Relaxed surfaces of LiSc2Rh3 (P4/mmm)

Miller indices refer to the conventional cell with roughly a = 3.1 Å, c = 9.2 Å. A slab's termination, or an adsorbate's site, needn't be the most stable one. Unless it was free, the lattice is the bulk crystal's, which may come from another functional.

A (103) slab (5 Li, 15 Rh and 10 Sc atoms), relaxed in r2SCAN:
30
Lattice="3.1613 0 0 0 13.138 0 0 0 23.8491" pbc="T T F"
Sc 0 2.111 7.411
Li 0 10.723 7.405
Rh 1.581 0.033 7.541
Rh 1.581 4.285 7.642
Sc 0 6.583 7.565
Rh 1.581 8.527 7.894
Rh 1.581 10.664 9.645
Sc 0 12.851 9.622
Rh 1.581 2.014 9.704
Sc 0 4.314 9.81
Rh 1.581 6.465 9.825
Li 0 8.523 9.85
Sc 0 10.577 11.841
Li 0 6.292 11.925
Rh 1.581 8.399 11.894
Rh 1.581 12.861 11.925
Sc 0 2.007 12.008
Rh 1.581 4.185 11.955
Li 0 4.061 13.999
Rh 1.581 6.119 14.024
Sc 0 8.27 14.039
Rh 1.581 10.57 14.145
Rh 1.581 1.92 14.204
Sc 0 12.871 14.227
Rh 1.581 4.058 15.955
Rh 1.581 8.3 16.207
Sc 0 6.002 16.284
Rh 1.581 12.551 16.308
Li 0 1.862 16.444
Sc 0 10.473 16.438

A (110) slab (5 Li, 15 Rh and 10 Sc atoms), relaxed in r2SCAN:
30
Lattice="4.4707 0 0 0 9.0921 0 0 0 23.8414" pbc="T T F"
Li 0 0 7.398
Sc 0 2.9 7.415
Sc 0 6.192 7.415
Rh 2.235 4.546 7.547
Rh 2.235 1.408 7.633
Rh 2.235 7.684 7.633
Rh 0 4.546 9.638
Rh 0 1.416 9.664
Sc 2.235 2.911 9.688
Sc 2.235 6.181 9.688
Rh 0 7.676 9.664
Li 2.235 0 9.768
Li 0 0 11.921
Rh 2.235 1.414 11.921
Sc 0 2.893 11.921
Rh 2.235 4.546 11.921
Sc 0 6.199 11.921
Rh 2.235 7.678 11.921
Li 2.235 0 14.074
Rh 0 1.416 14.177
Sc 2.235 2.911 14.153
Rh 0 4.546 14.204
Sc 2.235 6.181 14.153
Rh 0 7.676 14.177
Rh 2.235 1.408 16.208
Rh 2.235 7.684 16.208
Rh 2.235 4.546 16.294
Li 0 0 16.443
Sc 0 2.9 16.427
Sc 0 6.192 16.427

A (001) slab (2 Li, 6 Rh and 4 Sc atoms), relaxed in r2SCAN with the first 6 atoms held:
12
Lattice="3.1613 0 0 0 3.1613 0 0 0 31.6921" pbc="T T F"
Rh 1.581 1.581 11.996
Sc 0 0 13.649
Rh 1.581 1.581 15.15
Li 0 0 16.542
Rh 1.581 1.581 17.934
Sc 0 0 19.436
Li 0 0 7.367
Rh 1.581 1.581 8.863
Sc 0 0 10.326
Rh 1.581 1.581 21.079
Sc 0 0 22.742
Rh 1.581 1.581 24.098

A (213) slab (8 Li, 24 Rh and 16 Sc atoms), relaxed in r2SCAN:
48
Lattice="7.0688 0 0 -1.4138 10.0327 0 0 0 23.9846" pbc="T T F"
Li 4.175 0.829 7.407
Sc 5.695 7.384 7.474
Sc 1.493 3.768 7.592
Rh 3.527 5.719 7.714
Rh 0.494 8.969 7.669
Rh 6.56 2.21 7.877
Sc 5.591 4.356 8.718
Rh 0.653 6.168 8.716
Sc 2.748 7.984 8.67
Rh 4.919 9.628 8.739
Li 1.488 1.168 8.887
Rh 3.478 2.809 8.89
Rh 3.548 0.21 9.993
Rh 4.944 6.819 10.026
Li 5.623 1.803 10.144
Rh 0.722 3.356 10.108
Sc 2.822 5.054 10.145
Sc -0.006 8.582 10.091
Rh 0.726 0.827 11.341
Sc -0.033 5.588 11.341
Rh 2.138 7.429 11.338
Sc 4.221 9.196 11.264
Li 2.84 2.381 11.365
Rh 4.945 3.98 11.368
Rh 4.951 1.399 12.617
Li -0.012 2.998 12.62
Rh 2.102 4.552 12.643
Rh -0.724 7.982 12.646
Sc 1.447 9.823 12.644
Sc 4.262 6.216 12.72
Sc 0.006 0.325 13.84
Li 4.273 3.576 13.841
Rh 2.105 2.022 13.876
Sc 1.42 6.829 13.893
Rh -0.721 5.169 13.992
Rh 3.539 8.593 13.958
Rh 6.419 2.57 15.095
Li 1.339 4.211 15.098
Rh 3.564 5.783 15.246
Sc 4.306 1.023 15.266
Sc 5.735 7.428 15.314
Rh 0.761 9.244 15.268
Rh 3.337 3.169 16.107
Rh 0.92 6.443 16.315
Rh 4.955 9.692 16.271
Sc 1.334 1.611 16.392
Sc 2.788 8.027 16.511
Li 5.721 4.55 16.578

A (205) slab (18 Li, 54 Rh and 36 Sc atoms), relaxed in r2SCAN:
108
Lattice="3.1613 0 0 0 48.1873 0 0 0 25.6365" pbc="T T F"
Li 0 47.768 7.228
Sc 0 43.885 7.815
Sc 0 19.943 7.999
Rh 1.581 45.846 8.047
Sc 0 39.445 8.109
Rh 1.581 41.626 8.139
Sc 0 15.461 8.155
Rh 1.581 17.639 8.232
Rh 1.581 21.892 8.173
Rh 1.581 13.394 8.433
Rh 1.581 37.384 8.43
Li 0 10.922 8.47
Li 0 34.904 8.524
Sc 0 6.773 8.913
Sc 0 2.23 9.145
Rh 1.581 8.748 9.106
Sc 0 30.772 9.075
Rh 1.581 4.486 9.164
Rh 1.581 32.75 9.206
Rh 1.581 0.096 9.35
Sc 0 26.247 9.394
Rh 1.581 28.473 9.391
Rh 1.581 24.157 9.735
Li 0 46.069 9.935
Li 0 22.01 10.121
Rh 1.581 44 10.111
Rh 1.581 19.988 10.252
Sc 0 41.867 10.297
Rh 1.581 15.531 10.45
Sc 0 17.835 10.389
Rh 1.581 39.562 10.402
Sc 0 13.228 10.528
Sc 0 37.262 10.529
Rh 1.581 11.037 10.697
Rh 1.581 35.076 10.744
Li 0 8.905 11.052
Rh 1.581 6.839 11.17
Li 0 32.956 11.15
Sc 0 4.685 11.313
Rh 1.581 30.89 11.323
Rh 1.581 2.369 11.411
Sc 0 28.738 11.534
Sc 0 0.125 11.604
Rh 1.581 26.449 11.691
Sc 0 24.226 11.906
Rh 1.581 46.152 11.957
Rh 1.581 22.054 12.179
Li 0 44.048 12.21
Li 0 19.964 12.362
Rh 1.581 41.946 12.447
Rh 1.581 17.877 12.537
Sc 0 15.697 12.747
Sc 0 39.783 12.698
Rh 1.581 13.404 12.818
Rh 1.581 37.498 12.818
Sc 0 11.111 12.889
Sc 0 35.213 12.939
Rh 1.581 8.931 13.1
Rh 1.581 33.049 13.19
Li 0 6.843 13.275
Li 0 30.947 13.426
Rh 1.581 4.754 13.457
Sc 0 2.582 13.731
Rh 1.581 28.844 13.68
Rh 1.581 0.359 13.946
Sc 0 26.683 14.032
Sc 0 46.258 14.103
Rh 1.581 24.439 14.226
Sc 0 22.123 14.323
Rh 1.581 44.105 14.314
Rh 1.581 19.968 14.467
Li 0 42.04 14.486
Li 0 17.903 14.584
Rh 1.581 15.77 14.94
Rh 1.581 39.919 14.893
Sc 0 13.58 15.108
Sc 0 37.733 15.108
Sc 0 8.973 15.247
Rh 1.581 11.277 15.187
Rh 1.581 35.433 15.235
Sc 0 33.128 15.339
Rh 1.581 6.82 15.385
Li 0 4.797 15.515
Rh 1.581 30.995 15.526
Li 0 28.926 15.702
Rh 1.581 2.651 15.901
Sc 0 0.561 16.242
Rh 1.581 46.522 16.245
Rh 1.581 26.712 16.286
Rh 1.581 42.245 16.431
Rh 1.581 18.06 16.53
Rh 1.581 22.322 16.473
Sc 0 24.578 16.491
Sc 0 44.223 16.561
Sc 0 20.035 16.724
Li 0 40.092 17.113
Rh 1.581 13.414 17.204
Li 0 15.886 17.166
Rh 1.581 37.611 17.207
Rh 1.581 9.169 17.404
Rh 1.581 4.916 17.463
Sc 0 11.347 17.481
Rh 1.581 33.369 17.498
Sc 0 35.55 17.528
Sc 0 6.864 17.638
Rh 1.581 29.149 17.589
Sc 0 31.11 17.822
Li 0 27.227 18.409

A (212) slab (16 Li, 48 Rh and 32 Sc atoms), relaxed in r2SCAN:
96
Lattice="9.626 0 0 -2.0764 13.9843 0 0 0 25.6999" pbc="T T F"
Li 0.363 0.1 7.41
Sc 2.71 3.259 8.008
Sc 1.71 10.154 7.961
Rh 0.837 5.115 8.096
Rh -0.207 11.894 8.095
Rh 4.843 1.439 8.344
Sc 5.905 6.492 8.347
Rh 3.843 8.405 8.334
Sc 4.775 13.471 8.324
Li -1.132 9.63 8.562
Rh 6.788 11.918 8.72
Li -0.032 2.823 8.758
Rh 7.873 4.895 8.811
Rh 1.86 1.108 9.134
Rh 0.802 8.007 9.069
Sc 2.729 6.196 9.241
Sc 1.619 13.184 9.162
Rh 3.738 11.324 9.417
Rh 4.804 4.347 9.453
Sc 6.831 2.521 9.566
Sc 5.774 9.516 9.575
Rh 8.766 0.639 9.807
Rh 7.734 7.591 9.862
Li 0.048 5.784 10.349
Li -1.023 12.79 10.272
Rh 1.834 3.851 10.404
Rh 0.781 10.783 10.354
Sc 3.811 2 10.682
Sc 2.741 8.974 10.654
Rh 5.864 0.149 10.779
Rh 4.844 7.141 10.797
Sc 5.861 12.32 11.048
Sc 6.889 5.305 11.109
Rh 7.769 10.403 11.147
Rh 8.81 3.441 11.236
Li 1.018 1.6 11.499
Li -0.012 8.561 11.465
Rh 1.874 6.719 11.814
Rh 0.824 13.707 11.772
Sc 2.709 11.867 11.903
Sc 3.763 4.872 11.973
Rh 4.829 10 12.14
Rh 5.871 3.002 12.185
Sc 7.914 1.204 12.314
Sc 6.874 8.191 12.319
Rh -1.823 13.303 12.632
Rh -0.788 6.312 12.666
Li -0.008 11.424 12.811
Li 1.047 4.452 12.889
Rh 1.826 9.564 13.034
Rh 2.861 2.573 13.068
Sc 4.827 0.687 13.386
Sc 3.79 7.685 13.381
Rh 4.793 12.874 13.515
Rh 5.835 5.875 13.56
Sc 6.901 11.004 13.727
Sc 7.955 4.009 13.797
Rh 0.215 2.169 13.928
Rh -0.836 9.157 13.886
Li 2.096 0.292 14.2
Li 1.05 7.315 14.235
Rh 1.854 12.435 14.464
Rh 2.895 5.473 14.553
Sc 3.775 10.571 14.591
Sc 4.803 3.556 14.652
Rh 6.877 1.743 14.921
Rh 5.82 8.735 14.903
Sc 7.923 6.902 15.046
Sc 6.853 13.876 15.018
Rh 0.257 5.093 15.346
Rh -0.796 12.025 15.295
Li 2.061 3.086 15.428
Li 0.991 10.092 15.351
Rh 2.931 8.285 15.838
Rh 3.975 1.253 15.893
Sc 4.89 6.36 16.125
Sc 3.833 13.355 16.134
Rh 5.86 11.529 16.247
Rh 6.926 4.552 16.283
Sc 9.045 2.692 16.538
Sc 7.935 9.68 16.459
Rh 1.255 0.783 16.566
Rh 0.237 7.869 16.631
Rh 2.791 10.981 16.888
Li 1.07 13.053 16.942
Rh 3.876 3.958 16.98
Li 2.17 6.246 17.138
Rh 7.898 0.453 17.356
Sc 5.889 2.405 17.376
Rh 6.822 7.471 17.366
Sc 4.759 9.384 17.353
Rh 1.245 3.982 17.605
Rh 0.202 10.761 17.604
Sc -0.672 5.722 17.739
Sc -1.672 12.617 17.692
Li 2.752 1.792 18.29

A (102) slab (10 Li, 30 Rh and 20 Sc atoms), relaxed in r2SCAN:
60
Lattice="3.1613 0 0 0 22.1486 0 0 0 27.8771" pbc="T T F"
Li 0 21.747 7.408
Sc 0 6.9 8.342
Rh 1.581 8.856 8.283
Sc 0 17.893 8.314
Rh 1.581 19.869 8.341
Rh 1.581 15.661 8.849
Rh 1.581 4.639 8.86
Sc 0 2.428 9.031
Sc 0 13.439 9.021
Rh 1.581 0.31 9.438
Rh 1.581 11.365 9.534
Li 0 9.242 10.182
Li 0 20.303 10.205
Rh 1.581 7.234 10.578
Rh 1.581 18.259 10.587
Sc 0 5.109 10.972
Sc 0 16.152 10.963
Rh 1.581 2.795 11.275
Rh 1.581 13.858 11.265
Sc 0 0.57 11.663
Sc 0 11.646 11.684
Rh 1.581 9.515 12.222
Rh 1.581 20.594 12.222
Li 0 7.457 12.678
Li 0 18.52 12.673
Rh 1.581 5.421 13.118
Rh 1.581 16.479 13.115
Sc 0 3.267 13.538
Sc 0 14.343 13.539
Rh 1.581 1.025 13.939
Rh 1.581 12.099 13.939
Sc 0 9.856 14.339
Sc 0 20.931 14.339
Rh 1.581 7.72 14.762
Rh 1.581 18.778 14.76
Li 0 5.679 15.205
Li 0 16.742 15.199
Rh 1.581 3.605 15.656
Rh 1.581 14.684 15.656
Sc 0 1.48 16.214
Sc 0 12.552 16.193
Rh 1.581 10.34 16.612
Rh 1.581 21.404 16.602
Sc 0 8.047 16.914
Sc 0 19.09 16.905
Rh 1.581 5.94 17.29
Rh 1.581 16.964 17.299
Li 0 3.896 17.672
Li 0 14.956 17.696
Rh 1.581 12.833 18.343
Rh 1.581 1.741 18.439
Sc 0 21.771 18.846
Sc 0 10.76 18.856
Rh 1.581 8.538 19.028
Rh 1.581 19.56 19.017
Rh 1.581 4.33 19.536
Sc 0 17.299 19.535
Sc 0 6.306 19.564
Rh 1.581 15.343 19.594
Li 0 2.452 20.469

A (214) slab (18 Li, 54 Rh and 36 Sc atoms), relaxed in r2SCAN:
108
Lattice="11.0743 0 0 -3.6096 13.669 0 0 0 25.7045" pbc="T T F"
Li -3.325 13.575 7.428
Rh 8.963 1.775 7.828
Sc 6.879 3.186 7.815
Rh 7.027 8.723 7.789
Sc 5 10.055 7.809
Rh 4.8 4.906 8.254
Rh 2.912 11.741 8.268
Sc 2.361 6.398 8.352
Sc 0.498 13.255 8.361
Li 0.153 3.062 8.521
Li -1.663 9.889 8.535
Rh 2.174 1.214 8.794
Rh 8.846 4.567 8.836
Rh 0.389 7.948 8.755
Sc 6.874 6.294 8.893
Rh 7.059 11.403 8.85
Sc 5.003 13.114 8.931
Rh 6.36 0.994 9.191
Rh 4.564 7.829 9.193
Sc 4.126 2.628 9.425
Sc 2.263 9.437 9.437
Rh 2.084 4.254 9.759
Rh 0.246 11.11 9.766
Rh 10.842 0.643 9.949
Li -0.03 5.755 9.863
Li -1.857 12.617 9.866
Rh 9.039 7.476 9.973
Sc 8.729 2.31 10.238
Sc 6.899 9.142 10.244
Rh 6.446 3.896 10.427
Rh 4.609 10.732 10.436
Sc 4.213 5.512 10.734
Sc 2.375 12.339 10.749
Rh 3.832 0.268 10.893
Rh 2.038 7.094 10.887
Li 1.814 1.96 11.137
Li 0.001 8.784 11.095
Rh -0.215 3.599 11.215
Rh -2.041 10.438 11.21
Sc 8.68 5.22 11.388
Sc 6.868 12.061 11.388
Rh 6.458 6.822 11.63
Rh 4.644 13.653 11.643
Sc 5.965 1.593 11.869
Sc 4.153 8.431 11.868
Rh 3.869 3.208 12.074
Rh 2.049 10.045 12.09
Li 1.83 4.868 12.286
Li 0.009 11.708 12.294
Rh -0.241 6.484 12.387
Rh -2.057 13.319 12.399
Sc 10.524 1.317 12.581
Sc 8.725 8.15 12.571
Rh 8.244 2.908 12.852
Rh 6.44 9.743 12.852
Sc 5.965 4.5 13.124
Sc 4.154 11.335 13.133
Rh 3.862 6.166 13.306
Rh 2.046 13.002 13.318
Li 3.585 0.949 13.418
Li 1.796 7.778 13.41
Rh 1.546 2.609 13.63
Rh -0.244 9.441 13.614
Sc -0.551 4.223 13.835
Sc -2.349 11.054 13.836
Rh 8.235 5.833 14.061
Rh 6.421 12.664 14.074
Sc 7.809 0.597 14.317
Sc 6.011 7.425 14.317
Rh 5.629 2.217 14.49
Rh 3.846 9.048 14.495
Li 3.6 3.856 14.568
Li 1.804 10.702 14.609
Rh 1.582 5.549 14.812
Rh -0.233 12.391 14.817
Sc 1.202 0.304 14.97
Sc -0.57 7.147 14.955
Rh 10.043 1.921 15.277
Rh 8.27 8.753 15.269
Sc 7.76 3.506 15.467
Sc 5.98 10.344 15.46
Rh 3.841 12.009 15.731
Li 5.445 0.061 15.841
Rh 5.647 5.174 15.756
Li 3.662 6.869 15.838
Rh 3.33 1.563 15.946
Rh 1.559 8.376 15.939
Sc 1.289 3.188 16.279
Sc -0.459 10.049 16.267
Rh -0.945 4.822 16.514
Rh -2.759 11.656 16.512
Sc 7.876 6.372 16.774
Sc 6.005 13.191 16.812
Rh 7.643 1.249 16.868
Rh 3.241 4.603 16.91
Rh 5.821 8.082 16.854
Rh 1.416 11.537 16.949
Li 5.261 2.754 17.184
Li 3.468 9.596 17.169
Sc 1.307 6.23 17.344
Rh -1.108 7.744 17.436
Sc -0.556 13.087 17.353
Rh 0.614 0.91 17.45
Sc 9.609 2.63 17.89
Rh 7.525 4.041 17.877
Sc 7.879 9.431 17.895
Rh 5.852 10.763 17.915
Li 5.129 5.91 18.276

A (205) slab (9 Li, 27 Rh and 18 Sc atoms), relaxed in r2SCAN with the first 20 atoms held:
54
Lattice="3.1613 0 0 0 24.0936 0 0 0 25.3569" pbc="T T F"
Li 0 15.798 10.749
Rh 1.581 13.71 11.029
Sc 0 11.54 11.237
Rh 1.581 9.256 11.346
Sc 0 6.972 11.454
Rh 1.581 4.802 11.662
Li 0 2.714 11.942
Rh 1.581 0.627 12.222
Sc 0 22.55 12.43
Rh 1.581 20.266 12.539
Sc 0 17.982 12.647
Rh 1.581 15.812 12.855
Li 0 13.724 13.135
Rh 1.581 11.637 13.415
Sc 0 9.466 13.623
Rh 1.581 7.182 13.732
Sc 0 4.898 13.84
Rh 1.581 2.728 14.048
Li 0 0.64 14.328
Rh 1.581 22.646 14.608
Sc 0 2.646 7.594
Rh 1.581 4.605 7.728
Sc 0 22.264 7.846
Rh 1.581 0.347 7.893
Rh 1.581 20.202 8.148
Li 0 17.73 8.221
Sc 0 13.577 8.779
Rh 1.581 15.554 8.834
Sc 0 9.079 9.035
Rh 1.581 11.293 9.088
Rh 1.581 6.972 9.294
Li 0 4.787 9.637
Rh 1.581 2.733 9.833
Sc 0 0.573 10.051
Rh 1.581 22.362 10.138
Sc 0 20.06 10.247
Rh 1.581 17.884 10.442
Sc 0 20.471 14.825
Rh 1.581 18.179 14.94
Sc 0 15.879 15.024
Rh 1.581 13.744 15.232
Li 0 11.655 15.416
Rh 1.581 9.455 15.876
Rh 1.581 5.111 16
Sc 0 7.331 16.029
Rh 1.581 0.877 16.237
Sc 0 2.855 16.3
Li 0 22.796 16.84
Rh 1.581 20.345 16.928
Rh 1.581 16.109 17.189
Sc 0 18.284 17.236
Rh 1.581 11.884 17.297
Sc 0 13.849 17.51
Li 0 9.908 18.006

A (322) slab (12 Li, 36 Rh and 24 Sc atoms), relaxed in r2SCAN with the first 28 atoms held:
72
Lattice="9.626 0 0 3.1146 10.9643 0 0 0 25.0641" pbc="T T F"
Rh 2.872 9.666 10.56
Li 8.588 1.206 10.727
Rh 7.792 3.711 10.894
Sc 6.893 6.245 11.04
Rh 5.851 8.82 11.157
Sc 1.695 0.43 11.275
Rh 10.422 2.964 11.421
Li 9.626 5.469 11.588
Rh 8.83 7.974 11.755
Sc 7.931 10.508 11.901
Rh 3.775 2.118 12.018
Sc 2.733 4.692 12.136
Rh 11.46 7.226 12.282
Li 10.664 9.731 12.449
Rh 6.754 1.272 12.615
Sc 5.855 3.806 12.762
Rh 4.813 6.38 12.879
Sc 3.771 8.955 12.997
Rh 9.384 0.525 13.143
Li 8.588 3.029 13.31
Rh 7.792 5.534 13.476
Sc 6.893 8.068 13.623
Rh 5.851 10.643 13.74
Sc 1.695 2.253 13.857
Rh 10.422 4.787 14.004
Li 9.626 7.292 14.17
Rh 8.83 9.796 14.337
Sc 4.817 1.366 14.483
Sc 5.823 0.183 7.674
Rh 9.884 8.729 7.802
Sc 3.688 5.428 7.894
Rh 4.841 2.904 7.951
Li 11.733 10.429 8.03
Rh 2.827 7.898 8.246
Sc 6.89 4.449 8.413
Rh 7.698 1.849 8.455
Sc 4.85 9.561 8.639
Rh 5.737 6.926 8.669
Li 9.655 3.613 8.912
Rh 0.778 1.035 8.985
Rh 8.794 6.076 9.223
Sc 7.914 8.577 9.261
Rh 3.788 0.228 9.41
Sc 2.767 2.774 9.495
Rh 1.839 5.347 9.679
Li 10.634 7.87 9.995
Rh 9.853 10.395 10.023
Sc 5.846 1.999 10.215
Rh 4.789 4.572 10.289
Sc 3.787 7.141 10.473
Rh 3.786 3.929 14.614
Sc 2.741 6.496 14.679
Li 7.577 0.639 14.938
Rh 11.481 9.047 14.861
Rh 6.74 3.166 15.279
Sc 5.823 5.705 15.42
Rh 4.806 8.259 15.489
Rh 9.441 2.436 15.643
Sc 3.771 10.875 15.655
Li 8.561 4.906 15.948
Rh 7.793 7.472 15.917
Rh 2.807 1.571 16.23
Sc 6.846 9.902 16.248
Rh 10.499 6.66 16.445
Sc 1.655 4.075 16.493
Rh 5.779 0.681 16.72
Li 9.561 9.02 16.882
Sc 4.786 3.089 17.038
Rh 3.717 5.615 16.96
Rh 11.421 10.627 17.113
Sc 2.782 8.269 17.241
Li 7.92 2.33 17.603

A (215) slab (10 Li, 30 Rh and 20 Sc atoms), relaxed in r2SCAN:
60
Lattice="7.0688 0 0 0 11.5167 0 0 0 26.5846" pbc="T T F"
Rh 6.141 0.1 7.696
Sc 4.32 9.999 7.862
Li 5.767 2.8 8.226
Rh 2.126 8.496 8.464
Rh 3.526 0.9 8.658
Sc 0.045 6.565 8.765
Sc 1.343 10.921 8.86
Li 2.743 3.593 9.165
Rh 5.038 5.133 9.346
Rh 6.335 9.153 9.348
Rh 0.736 1.85 9.712
Sc 4.175 7.425 9.78
Sc 5.643 0.314 10.13
Rh 2.075 5.905 10.224
Li 0.069 4.291 10.509
Rh 3.53 10.082 10.488
Rh 4.969 2.849 10.799
Sc 1.407 8.381 10.976
Sc 2.835 1.195 11.142
Rh 6.387 6.72 11.296
Rh 0.722 10.969 11.621
Li 4.222 5.238 11.698
Rh 2.125 3.672 11.896
Sc 5.637 9.192 12.038
Sc 0.018 2.069 12.296
Rh 3.537 7.617 12.416
Rh 4.937 0.311 12.747
Li 1.412 6.084 12.753
Rh 6.38 4.535 13.037
Sc 2.837 10.093 13.2
Sc 4.232 2.924 13.384
Rh 0.689 8.481 13.547
Rh 2.132 1.189 13.837
Li 5.657 6.932 13.831
Rh 3.532 5.399 14.169
Sc 7.051 10.947 14.289
Sc 1.431 3.824 14.546
Rh 4.944 9.344 14.689
Li 2.847 7.779 14.887
Rh 6.347 2.047 14.964
Rh 0.681 6.297 15.288
Sc 4.233 0.305 15.443
Sc 5.662 4.635 15.609
Rh 2.099 10.168 15.786
Rh 3.539 2.934 16.096
Li 7 8.725 16.075
Rh 4.994 7.111 16.361
Sc 1.426 1.185 16.455
Sc 2.894 5.591 16.805
Rh 6.333 11.166 16.873
Rh 0.734 3.863 17.236
Rh 2.03 7.884 17.239
Li 4.326 9.423 17.42
Sc 5.726 2.095 17.725
Sc 7.024 6.451 17.82
Rh 3.543 0.599 17.926
Rh 4.943 4.52 18.12
Li 1.301 10.216 18.359
Sc 2.749 3.017 18.722
Rh 0.928 1.399 18.889

A (212) slab (8 Li, 24 Rh and 16 Sc atoms), relaxed in r2SCAN with the first 18 atoms held:
48
Lattice="7.0688 0 0 1.4138 9.5216 0 0 0 25.4383" pbc="T T F"
Sc 1.414 8.858 10.748
Rh 2.121 0.98 10.977
Li 4.241 2.519 11.238
Rh 6.362 4.058 11.5
Sc 1.414 5.702 11.729
Rh 3.534 7.49 11.913
Sc 5.655 9.278 12.098
Rh 6.362 1.4 12.327
Li 1.414 2.939 12.588
Rh 3.534 4.478 12.85
Sc 5.655 6.122 13.079
Rh 7.776 7.91 13.263
Sc 1.414 0.176 13.448
Rh 3.534 1.819 13.677
Li 5.655 3.359 13.938
Rh 7.776 4.898 14.2
Sc 2.828 6.541 14.429
Rh 4.948 8.329 14.613
Sc 2.863 4.419 7.733
Rh 0.79 2.855 7.813
Rh 4.956 6.298 8.088
Sc 7.143 8.051 8.062
Li 2.914 1.609 8.428
Rh 0.575 0.215 8.482
Rh 4.888 3.228 8.821
Sc 6.996 4.861 8.961
Rh 2.063 6.639 9.165
Sc 4.17 8.378 9.348
Rh 4.913 0.519 9.599
Li 7.017 2.135 10.01
Rh 2.13 3.629 10.126
Sc 4.238 5.281 10.399
Rh 6.374 7.094 10.532
Sc 5.665 0.579 14.755
Rh 0.695 2.234 15.035
Li 2.889 3.76 15.198
Rh 4.989 5.383 15.611
Sc 7.126 7.014 15.842
Rh 2.166 8.772 15.996
Sc 2.897 1.057 16.218
Rh 5.036 2.621 16.316
Li 7 4.255 16.662
Rh 2.309 5.687 16.748
Sc 4.146 7.45 17.107
Rh 6.354 9.129 17.079
Rh 1.965 3.036 17.381
Sc 7.015 1.448 17.458
Li 4.314 4.288 18.034
